Relaxed surfaces of NbGaCo2 (P4/mmm)

Miller indices refer to the conventional cell with roughly a = 4.2 Å, c = 3.0 Å. A slab's termination, or an adsorbate's site, needn't be the most stable one. Unless it was free, the lattice is the bulk crystal's, which may come from another functional.

A (100) slab (6 Co, 3 Ga and 3 Nb atoms, net moment 5.6 μB), relaxed in r2SCAN+rVV10 with the first 4 atoms held:
12
Lattice="3.022 0 0 0 4.1584 0 0 0 25.176" pbc="T T F"
Nb 0 0 11.548
Co 1.511 2.079 11.548
Co 1.511 0 13.628
Ga 0 2.079 13.628
Nb 0 0 7.325
Co 1.511 2.079 7.563
Co 1.511 0 9.419
Ga 0 2.079 9.497
Nb 0 0 15.734
Co 1.511 2.079 15.679
Co 1.511 0 17.745
Ga 0 2.079 17.746

A (111) slab (10 Co, 5 Ga and 5 Nb atoms, net moment 7.7 μB), relaxed in r2SCAN+rVV10:
20
Lattice="5.1405 0 0 1.7766 4.8237 0 0 0 23.2098" pbc="T T F"
Ga 1.654 1.153 7.348
Nb 5.135 3.581 7.322
Co 4.247 1.165 7.569
Co 2.561 3.583 7.569
Nb 3.359 2.343 9.478
Co 5.912 2.371 9.476
Co 4.268 4.728 9.476
Ga 6.821 4.757 9.548
Nb 1.587 1.107 11.605
Co 4.158 1.107 11.605
Co 2.476 3.519 11.605
Ga 5.046 3.519 11.605
Ga 3.27 2.281 13.662
Co 5.823 2.31 13.734
Co 4.18 4.666 13.734
Nb 6.732 4.695 13.732
Co 4.068 1.049 15.641
Co 2.39 3.455 15.641
Ga 1.521 1.061 15.862
Nb 4.957 3.457 15.888

A (101) slab (20 Co, 10 Ga and 10 Nb atoms, net moment 13.1 μB), relaxed in r2SCAN+rVV10:
40
Lattice="5.1405 0 0 0 8.3168 0 0 0 27.0033" pbc="T T F"
Nb 3.255 0 7.496
Co 0.636 0 7.748
Ga 1.695 2.105 8.628
Ga 1.695 6.212 8.628
Co 4.227 1.923 8.77
Co 4.227 6.394 8.77
Nb 5.116 4.158 9.654
Co 2.567 4.158 9.83
Co 2.582 0 9.888
Nb 5.121 0 9.92
Co 0.887 2.106 11.083
Ga 3.451 2.087 11.096
Co 0.887 6.211 11.083
Ga 3.451 6.229 11.096
Nb 1.77 4.158 12.219
Co 4.369 4.158 12.195
Nb 1.757 0 12.328
Co 4.329 0 12.359
Ga 0.095 2.079 13.502
Co 2.665 2.079 13.502
Ga 0.095 6.238 13.502
Co 2.665 6.238 13.502
Co 1.001 4.158 14.644
Nb 3.573 4.158 14.675
Co 0.961 0 14.809
Nb 3.56 0 14.784
Ga 1.879 2.071 15.908
Co 4.443 2.052 15.92
Ga 1.879 6.246 15.908
Co 4.443 6.265 15.92
Nb 0.209 4.158 17.084
Co 2.748 4.158 17.115
Co 2.763 0 17.173
Nb 0.214 0 17.349
Co 1.103 2.235 18.233
Co 1.103 6.081 18.233
Ga 3.635 2.053 18.375
Ga 3.635 6.264 18.375
Co 4.694 4.158 19.255
Nb 2.075 4.158 19.507

A (211) slab (28 Co, 14 Ga and 14 Nb atoms, net moment 18.7 μB), relaxed in r2SCAN+rVV10:
56
Lattice="5.1405 0 0 -1.966 12.8371 0 0 0 25.8668" pbc="T T F"
Nb 3.31 1.714 7.534
Co 0.87 1.633 7.697
Ga -0.202 12.256 8.11
Ga 3.211 5.971 8.314
Co 0.585 5.962 8.395
Co 2.371 12.419 8.385
Nb 1.526 3.704 8.813
Nb 3.23 10.085 8.875
Co 4.089 3.655 8.985
Co 0.623 10.202 9.125
Ga 1.463 7.9 9.681
Co 2.469 1.467 9.818
Co -1.092 7.914 9.79
Ga -0.109 1.464 9.897
Nb -0.184 5.578 10.542
Co -1.146 11.964 10.536
Nb 1.431 11.988 10.548
Co 2.37 5.581 10.596
Co 0.705 3.311 11.33
Co 2.342 9.708 11.267
Ga 3.24 3.326 11.352
Ga -0.265 9.721 11.355
Nb 3.184 7.438 12.117
Co 0.615 7.452 12.144
Nb 1.561 1.02 12.184
Co 4.12 1.051 12.188
Ga 1.493 5.171 12.933
Co 4.063 5.171 12.933
Co 0.51 11.589 12.933
Ga 3.08 11.589 12.933
Nb -0.199 2.903 13.749
Co 2.37 2.89 13.723
Co -1.135 9.29 13.679
Nb 1.425 9.321 13.682
Ga 3.25 0.62 14.512
Ga -0.255 7.016 14.515
Co 2.28 7.031 14.537
Co 0.644 0.633 14.6
Co 0.616 4.76 15.27
Nb 3.169 4.763 15.325
Nb -0.412 11.191 15.319
Co 2.165 11.214 15.33
Co 0.516 8.874 16.048
Ga 3.094 8.877 15.97
Co 4.077 2.428 16.076
Ga 1.522 2.442 16.186
Co 2.362 0.139 16.742
Co 4.037 6.687 16.881
Nb 4.895 0.256 16.992
Nb 1.459 6.637 17.054
Co 2.4 4.379 17.472
Co -1.352 10.76 17.482
Ga -0.226 4.371 17.553
Ga 1.221 10.923 17.757
Co 2.115 8.709 18.17
Nb -0.324 8.628 18.333
